Relaxed structures from a DFT study of Be on Sc's site in ScAl7N8 (Cm)

They can include metastable forms and reference structures, such as a clean host or a free molecule. Learned potentials proposed many of the starting structures, and made any amorphous part.

A periodic cell (Al28BeN32Sc3, charge -1), relaxed in HSE06:
64
Lattice="-5.0116 6.3218 5.4805 5.0116 6.3218 -5.4805 -5.0257 6.3218 -5.484" pbc="T T T"
Al 0.017 11.09 -8.285
N -0.619 9.517 -7.438
Al -2.514 9.496 -7.338
Al -2.45 12.643 -7.313
N -0.533 12.643 -7.288
Al -2.514 15.791 -7.337
Be -4.963 6.321 -5.476
Al 0.005 6.322 -5.464
N 1.918 6.321 -5.47
Al -4.989 9.404 -5.463
N -3.027 9.492 -5.475
Sc -0.023 9.491 -5.478
N 2.059 9.461 -5.474
N -2.971 12.643 -5.482
N -3.028 15.795 -5.474
Al -4.989 15.883 -5.463
N -5.526 7.808 -4.607
Al -2.539 7.85 -4.567
Al 2.618 7.861 -4.578
N -5.526 17.478 -4.607
N -0.632 7.812 -4.518
N -5.59 10.934 -4.505
Al -2.47 11.078 -4.526
Al -2.471 14.207 -4.526
N -5.591 14.354 -4.504
N -0.578 11.162 -4.449
Al 0.026 4.757 -2.76
N 1.95 4.762 -2.756
Al -4.995 7.876 -2.804
Al 0.026 7.886 -2.76
N 1.949 7.881 -2.756
N -3.083 4.73 -2.726
N -3.082 7.912 -2.726
Al -4.99 11.042 -2.729
N -3.068 11.066 -2.709
Al 0.025 11.118 -2.654
Al -4.991 14.244 -2.729
N -3.068 14.22 -2.709
N -5.631 9.449 -1.956
N -0.612 6.322 -1.935
Al -2.441 3.165 -1.827
N -0.524 3.17 -1.829
Al -2.507 6.321 -1.849
Al -2.442 9.478 -1.827
N -0.524 9.473 -1.828
Al -7.527 12.643 -1.786
N -5.586 12.644 -1.828
Al -2.44 12.643 -1.781
N -0.545 12.643 -1.711
Al -4.977 6.321 0.044
N -3.009 6.322 0.024
Sc -0.019 6.323 0.009
Sc -5.034 9.473 0.003
N -2.951 9.504 0.007
N -8.14 12.642 -0.005
Al -7.55 11.114 0.913
Al -2.394 11.103 0.903
Al -2.458 4.707 0.955
N -5.59 7.802 1.032
Al -2.458 7.936 0.955
N -5.643 11.153 0.962
N -3.074 4.746 2.76
Al -4.986 7.846 2.827
N -3.073 7.897 2.76

A periodic cell (Al28BeN32Sc3, net moment 1 μB), relaxed in HSE06:
64
Lattice="-5.0116 6.3218 5.4805 5.0116 6.3218 -5.4805 -5.0257 6.3218 -5.484" pbc="T T T"
Al 0.018 11.098 -8.277
N -0.618 9.523 -7.444
Al -2.51 9.498 -7.339
Al -2.446 12.642 -7.304
N -0.529 12.643 -7.285
Al -2.51 15.788 -7.339
N -2.865 6.32 -5.482
Al 0.015 6.32 -5.466
N 1.929 6.321 -5.466
Be 4.683 6.321 -5.472
Al -4.989 9.405 -5.472
N -3.028 9.496 -5.474
Sc -0.018 9.505 -5.482
N 2.062 9.462 -5.475
N -2.976 12.642 -5.48
N -3.028 15.788 -5.474
Al -4.989 15.881 -5.471
N -5.534 7.791 -4.615
Al 2.583 7.877 -4.566
N -5.535 17.494 -4.615
N -0.617 7.813 -4.518
Al -2.507 7.929 -4.52
N -5.591 10.923 -4.507
Al -2.468 11.088 -4.526
Al -2.468 14.197 -4.526
N -5.591 14.362 -4.508
N -0.576 11.166 -4.439
N 1.952 4.763 -2.751
Al -4.994 7.865 -2.797
N 1.952 7.879 -2.751
N -3.083 4.726 -2.718
Al 0.03 4.758 -2.748
N -3.083 7.916 -2.719
Al 0.03 7.884 -2.748
Al -4.984 11.026 -2.739
N -3.065 11.063 -2.709
N -3.065 14.222 -2.709
Al -4.984 14.259 -2.739
Al 0.028 11.109 -2.65
N -5.629 9.44 -1.964
N -0.611 6.321 -1.935
Al -7.482 12.642 -1.876
Al -2.436 3.159 -1.821
N -0.521 3.169 -1.827
Al -2.503 6.321 -1.843
Al -2.435 9.482 -1.821
N -0.52 9.473 -1.827
N -5.562 12.643 -1.836
Al -2.472 12.643 -1.795
N -0.553 12.643 -1.692
Al -4.975 6.321 0.05
N -3.008 6.321 0.024
Sc -0.023 6.321 0.011
Sc -5.03 9.458 -0.002
N -2.95 9.501 0.005
Al -2.456 4.706 0.947
Al -2.456 7.936 0.948
Al -2.429 11.087 0.914
N -5.588 7.797 1.041
Al -7.519 11.034 0.96
N -5.629 11.15 0.963
N -3.07 4.744 2.757
Al -4.983 7.854 2.831
N -3.07 7.897 2.758

A periodic cell (Al28BeN32Sc3, charge +1), relaxed in DD-RSH-CAM:
64
Lattice="-5.0116 6.3218 5.4805 5.0116 6.3218 -5.4805 -5.0257 6.3218 -5.484" pbc="T T T"
Al 0.037 11.132 -8.32
N -0.608 9.535 -7.539
Al -2.468 9.512 -7.449
Al -2.483 12.659 -7.316
N -0.551 12.695 -7.332
Al -2.527 15.806 -7.271
Al -4.782 9.431 -5.718
Be -4.809 18.587 -5.72
Al 0.028 6.341 -5.459
N -2.929 9.485 -5.541
Sc -0.152 9.488 -5.538
N 1.906 9.5 -5.549
N -3.05 12.605 -5.482
Al -4.996 15.82 -5.474
N 1.966 6.398 -5.447
N -3.058 15.792 -5.441
N -5.504 17.484 -4.655
Al -2.52 7.831 -4.557
Al 2.461 8.025 -4.551
N -0.636 7.801 -4.5
Al -2.452 11.096 -4.517
N -0.576 11.17 -4.467
Al -2.5 14.184 -4.538
N -5.57 14.268 -4.54
N -5.696 10.464 -4.375
N -5.722 8.732 -4.334
Al 0.031 4.808 -2.782
N 1.95 4.787 -2.789
Al -4.966 14.246 -2.762
N -3.079 4.757 -2.741
N -3.105 7.93 -2.732
Al 0.013 7.888 -2.728
N 1.927 7.914 -2.727
Al -4.995 8.026 -2.651
N -3.078 11.072 -2.708
Al 0.017 11.082 -2.683
N -3.058 14.218 -2.718
Al -4.977 10.996 -2.594
Al -2.479 3.178 -1.855
N -0.523 3.175 -1.907
Al -2.512 6.325 -1.855
N -0.609 6.322 -1.876
N -5.643 9.505 -1.751
Al -2.431 9.488 -1.817
N -0.536 9.473 -1.832
Al -7.518 12.656 -1.827
N -5.58 12.652 -1.85
Al -2.439 12.668 -1.773
N -0.528 12.625 -1.714
Al -4.98 6.323 0.023
N -2.973 6.294 0.031
N -2.909 9.512 0.017
N -8.174 12.643 -0.031
Sc -0.093 6.188 0.056
Sc -4.992 9.485 0.136
Al -2.433 7.925 0.939
Al -7.544 11.105 0.919
Al -2.375 11.142 0.883
Al -2.615 4.639 0.959
N -5.618 7.76 1.022
N -5.651 11.204 0.969
N -3.077 7.9 2.729
N -3.088 4.738 2.774
Al -4.985 7.816 2.78

A periodic cell (Al28BeN32Sc3, charge -1), relaxed in DD-RSH-CAM:
64
Lattice="-5.0116 6.3218 5.4805 5.0116 6.3218 -5.4805 -5.0257 6.3218 -5.484" pbc="T T T"
Al 0.02 11.092 -8.284
N -0.62 9.518 -7.439
Al -2.514 9.496 -7.339
Al -2.446 12.643 -7.31
N -0.532 12.643 -7.286
Al -2.513 15.79 -7.339
Be -4.965 6.322 -5.474
N -3.123 6.322 -5.484
Al 0.003 6.321 -5.462
N 1.914 6.321 -5.47
Al -4.989 9.405 -5.466
N -3.027 9.494 -5.475
Sc -0.021 9.491 -5.476
N 2.064 9.463 -5.477
N -2.972 12.644 -5.479
N -3.027 15.793 -5.476
Al -4.989 15.882 -5.465
N -5.533 7.817 -4.603
Al -2.54 7.854 -4.567
Al 2.613 7.86 -4.58
N -5.533 17.47 -4.603
N -0.633 7.809 -4.517
N -5.592 10.933 -4.504
Al -2.469 11.08 -4.524
Al -2.469 14.207 -4.524
N -5.592 14.352 -4.505
N -0.578 11.164 -4.446
Al 0.025 4.76 -2.76
N 1.95 4.763 -2.753
Al -4.992 7.872 -2.804
Al 0.025 7.882 -2.76
N 1.95 7.879 -2.753
N -3.082 4.732 -2.726
N -3.082 7.912 -2.726
Al -4.992 11.039 -2.731
N -3.07 11.064 -2.709
Al 0.03 11.116 -2.652
Al -4.993 14.248 -2.731
N -3.07 14.222 -2.709
N -5.631 9.447 -1.96
Al -2.507 6.322 -1.85
N -0.614 6.321 -1.936
Al -2.437 3.166 -1.829
N -0.524 3.172 -1.83
Al -2.436 9.477 -1.829
N -0.522 9.471 -1.83
Al -7.528 12.644 -1.788
N -5.586 12.643 -1.829
Al -2.444 12.643 -1.778
N -0.548 12.644 -1.72
Al -4.98 6.322 0.05
N -3.01 6.321 0.023
Sc -0.019 6.321 0.006
Sc -5.033 9.474 0.003
N -2.948 9.502 0.003
Al -7.552 11.111 0.913
Al -2.399 11.104 0.901
Al -2.456 4.706 0.954
N -5.59 7.802 1.034
Al -2.456 7.937 0.954
N -5.646 11.155 0.964
N -3.07 4.745 2.759
Al -4.982 7.849 2.828
N -3.07 7.898 2.759

A periodic cell (Al28BeN32Sc3, net moment 1 μB), relaxed in DD-RSH-CAM:
64
Lattice="-5.0116 6.3218 5.4805 5.0116 6.3218 -5.4805 -5.0257 6.3218 -5.484" pbc="T T T"
Al 0.017 11.098 -8.279
N -0.62 9.523 -7.447
Al -2.508 9.491 -7.336
Al -2.444 12.643 -7.309
N -0.528 12.643 -7.287
N -2.834 6.321 -5.484
Al 0.012 6.321 -5.462
N 1.924 6.321 -5.466
Be 4.644 6.321 -5.472
Al -4.993 9.405 -5.47
N -3.029 9.492 -5.469
Sc -0.017 9.505 -5.487
N 2.061 9.461 -5.474
N -2.971 12.643 -5.483
N -3.029 15.794 -5.469
Al -4.993 15.88 -5.471
N -5.544 7.794 -4.614
Al 2.577 7.876 -4.561
N -5.544 17.491 -4.614
N -0.606 7.819 -4.512
Al -2.49 7.934 -4.517
N -5.593 10.925 -4.506
Al -2.468 11.09 -4.526
Al -2.468 14.195 -4.526
N -5.593 14.36 -4.506
N -0.578 11.166 -4.443
Al -4.995 7.866 -2.799
N -3.083 4.724 -2.724
Al 0.031 4.76 -2.742
N 1.951 4.756 -2.743
N -3.083 7.917 -2.725
Al 0.031 7.882 -2.742
N 1.951 7.885 -2.743
Al -4.982 11.022 -2.742
N -3.065 11.059 -2.712
Al 0.026 11.111 -2.652
N -3.066 14.227 -2.712
Al -4.982 14.263 -2.741
N -5.632 9.441 -1.966
N -0.614 6.321 -1.932
Al -7.52 9.472 -1.855
Al -7.467 12.643 -1.884
Al -2.436 3.159 -1.818
N -0.522 3.165 -1.826
Al -2.504 6.321 -1.848
Al -2.436 9.483 -1.818
N -0.522 9.477 -1.827
N -5.555 12.642 -1.841
Al -2.482 12.643 -1.797
N -0.564 12.642 -1.697
N -3.005 6.321 0.022
Sc -0.019 6.321 0.012
Sc -5.029 9.458 -0.006
N -2.951 9.503 0.007
Al -4.975 6.321 0.052
Al -2.454 4.703 0.946
Al -2.454 7.939 0.945
Al -2.434 11.087 0.919
N -5.59 7.797 1.038
Al -7.501 11.03 0.964
N -5.618 11.145 0.968
N -3.072 4.75 2.757
Al -4.986 7.852 2.828
N -3.072 7.892 2.757
